Relaxed structures: P63/mmc InSe(0001) on F-43m AlP(110)

6 cells of InSe(0001) on 4 of AlP(110), with [11-20] along [1-10]; the film is strained by +4.5% and −4.0% in the plane and −0.2% along its normal. The learned potential PET-MAD placed the film on the substrate, for up to three pairs of terminations. DFT then relaxed up to 6 Å on each side of the interface, with the rest of the substrate held and the rest of the film rigid, and the same atoms of each slab alone.

The interface (40 Al, 36 In, 40 P and 36 Se atoms), relaxed in r2SCAN+rVV10:
152
Lattice="3.8633 0 0 0 21.8544 0 0 0 57.6" pbc="T T F"
P 3.858 1.223 7.228
P 3.858 6.686 7.228
P 3.858 12.15 7.228
P 3.858 17.613 7.228
Al 1.927 2.326 7.836
Al 1.927 7.79 7.836
Al 1.927 13.253 7.836
Al 1.927 18.717 7.836
Al 3.863 0.003 9.251
P 1.93 4.099 9.345
Al 3.863 5.466 9.251
P 1.93 9.562 9.345
Al 3.863 10.93 9.251
P 1.93 15.026 9.345
Al 3.863 16.394 9.251
P 1.93 20.489 9.345
P 0 1.342 11.244
P 0 6.805 11.244
P 0 12.269 11.244
P 0 17.733 11.244
Al 1.933 2.717 11.283
Al 1.933 8.181 11.283
Al 1.933 13.644 11.283
Al 1.933 19.108 11.283
Al 0 0 13.19
P 1.932 4.098 13.19
Al 0 5.464 13.19
P 1.932 9.561 13.19
Al 0 10.927 13.19
P 1.932 15.025 13.19
Al 0 16.391 13.19
P 1.932 20.488 13.19
P 0 1.366 15.122
Al 1.932 2.732 15.122
P 0 6.83 15.122
Al 1.932 8.195 15.122
P 0 12.293 15.122
Al 1.932 13.659 15.122
P 0 17.757 15.122
Al 1.932 19.123 15.122
Al 0 0 17.054
P 1.932 4.098 17.054
Al 0 5.464 17.054
P 1.932 9.561 17.054
Al 0 10.927 17.054
P 1.932 15.025 17.054
Al 0 16.391 17.054
P 1.932 20.488 17.054
P 0 1.366 18.985
Al 1.932 2.732 18.985
P 0 6.83 18.985
Al 1.932 8.195 18.985
P 0 12.293 18.985
Al 1.932 13.659 18.985
P 0 17.757 18.985
Al 1.932 19.123 18.985
P 1.923 4.083 20.93
Al 3.856 5.462 20.906
P 1.935 9.53 20.943
Al 0.006 10.909 20.899
P 1.938 15.009 20.932
Al 0.005 16.389 20.908
P 1.925 20.457 20.943
Al 3.854 21.835 20.899
P 3.824 1.375 22.829
P 0.033 12.301 22.831
Al 1.889 2.741 22.908
P 3.855 6.833 22.861
Al 1.928 8.21 22.948
Al 1.968 13.669 22.912
P 0.003 17.762 22.862
Al 1.93 19.139 22.949
Al 3.807 5.055 24.366
Al 0.025 10.569 24.383
Al 0.05 15.985 24.37
Al 3.831 21.502 24.385
P 1.871 3.926 24.944
P 1.986 14.856 24.947
P 1.958 9.442 24.964
P 1.898 20.374 24.962
Se 0.9 0.904 28.142
Se 2.839 11.832 28.145
Se 2.881 4.569 28.241
Se 0.878 8.159 28.198
Se 0.858 15.495 28.234
Se 2.862 19.083 28.203
In 0.943 3.25 29.45
In 0.904 10.54 29.416
In 2.796 14.18 29.447
In 2.835 21.466 29.415
In 2.818 6.922 29.492
In 0.921 17.844 29.494
In 0.905 3.251 32.238
In 0.903 10.542 32.223
In 2.829 14.178 32.236
In 2.832 21.47 32.222
In 2.83 6.898 32.256
In 0.905 17.824 32.257
Se 0.901 0.896 33.495
Se 2.833 4.538 33.495
Se 0.901 8.18 33.495
Se 2.833 11.823 33.495
Se 0.901 15.465 33.495
Se 2.833 19.108 33.495
Se 0.904 3.222 36.617
Se 2.836 6.864 36.617
Se 0.904 10.507 36.617
Se 2.836 14.149 36.617
Se 0.904 17.792 36.617
Se 2.836 21.434 36.617
In 0.905 0.864 37.877
In 2.836 4.507 37.877
In 0.905 8.149 37.877
In 2.836 11.791 37.877
In 0.905 15.434 37.877
In 2.836 19.076 37.877
In 0.903 0.863 40.669
In 2.835 4.506 40.669
In 0.903 8.148 40.669
In 2.835 11.791 40.669
In 0.903 15.433 40.669
In 2.835 19.075 40.669
Se 0.904 3.225 41.929
Se 2.836 6.867 41.929
Se 0.904 10.509 41.929
Se 2.836 14.152 41.929
Se 0.904 17.794 41.929
Se 2.836 21.437 41.929
Se 0.9 0.888 45.053
Se 2.832 4.53 45.053
Se 0.9 8.173 45.053
Se 2.832 11.815 45.053
Se 0.9 15.458 45.053
Se 2.832 19.1 45.053
In 0.9 3.247 46.313
In 2.832 6.89 46.313
In 0.9 10.532 46.313
In 2.832 14.175 46.313
In 0.9 17.817 46.313
In 2.832 21.459 46.313
In 0.91 3.264 49.109
In 2.841 6.906 49.109
In 0.91 10.548 49.109
In 2.841 14.191 49.109
In 0.91 17.833 49.109
In 2.841 21.476 49.109
Se 0.909 0.903 50.368
Se 2.841 4.545 50.368
Se 0.909 8.188 50.368
Se 2.841 11.83 50.368
Se 0.909 15.473 50.368
Se 2.841 19.115 50.368

The strained slab of P63/mmc InSe(0001) alone (36 In and 36 Se atoms), relaxed in r2SCAN+rVV10:
72
Lattice="3.8633 0 0 0 21.8544 0 0 0 35.84" pbc="T T F"
Se 0.902 0.907 6.825
Se 2.834 4.547 6.825
Se 0.902 8.19 6.826
Se 2.834 11.832 6.827
Se 0.901 15.474 6.828
Se 2.834 19.118 6.828
In 0.901 3.267 8.089
In 2.833 6.909 8.088
In 0.901 10.551 8.089
In 2.833 14.193 8.089
In 0.901 17.836 8.088
In 2.833 21.48 8.089
In 0.897 3.251 10.884
In 2.829 6.893 10.884
In 0.897 10.535 10.884
In 2.829 14.178 10.884
In 0.897 17.819 10.884
In 2.829 21.462 10.884
Se 0.897 0.894 12.142
Se 2.828 4.536 12.142
Se 0.897 8.178 12.142
Se 2.828 11.821 12.142
Se 0.897 15.463 12.142
Se 2.828 19.105 12.142
Se 0.9 3.22 15.264
Se 2.831 6.862 15.264
Se 0.9 10.505 15.264
Se 2.831 14.147 15.264
Se 0.9 17.79 15.264
Se 2.831 21.432 15.264
In 0.9 0.862 16.524
In 2.832 4.505 16.524
In 0.9 8.147 16.524
In 2.832 11.789 16.524
In 0.9 15.432 16.524
In 2.832 19.074 16.524
In 0.899 0.861 19.316
In 2.83 4.504 19.316
In 0.899 8.146 19.316
In 2.83 11.789 19.316
In 0.899 15.431 19.316
In 2.83 19.073 19.316
Se 0.899 3.223 20.576
Se 2.831 6.865 20.576
Se 0.899 10.508 20.576
Se 2.831 14.15 20.576
Se 0.899 17.792 20.576
Se 2.831 21.435 20.576
Se 0.895 0.886 23.7
Se 2.827 4.528 23.7
Se 0.895 8.171 23.7
Se 2.827 11.813 23.7
Se 0.895 15.456 23.7
Se 2.827 19.098 23.7
In 0.895 3.245 24.96
In 2.827 6.888 24.96
In 0.895 10.53 24.96
In 2.827 14.172 24.96
In 0.895 17.815 24.96
In 2.827 21.457 24.96
In 0.905 3.262 27.756
In 2.836 6.904 27.756
In 0.905 10.546 27.756
In 2.836 14.189 27.756
In 0.905 17.831 27.756
In 2.836 21.474 27.756
Se 0.904 0.901 29.015
Se 2.836 4.543 29.015
Se 0.904 8.186 29.015
Se 2.836 11.828 29.015
Se 0.904 15.47 29.015
Se 2.836 19.113 29.015
